Relaxed crystal structures

La2CoAlO6 (I4/m), no spin, relaxed in r2SCAN+U:
{"group": "I4/m", "cell": {"a": 5.347, "c": 7.636}, "sites": [["La", "4d", 0, 0.5, 0.25], ["Co", "2a", 0, 0, 0], ["Al", "2b", 0, 0, 0.5], ["O", "4e", 0, 0, 0.2512], ["O", "8h", 0.2825, 0.2207, 0]]}
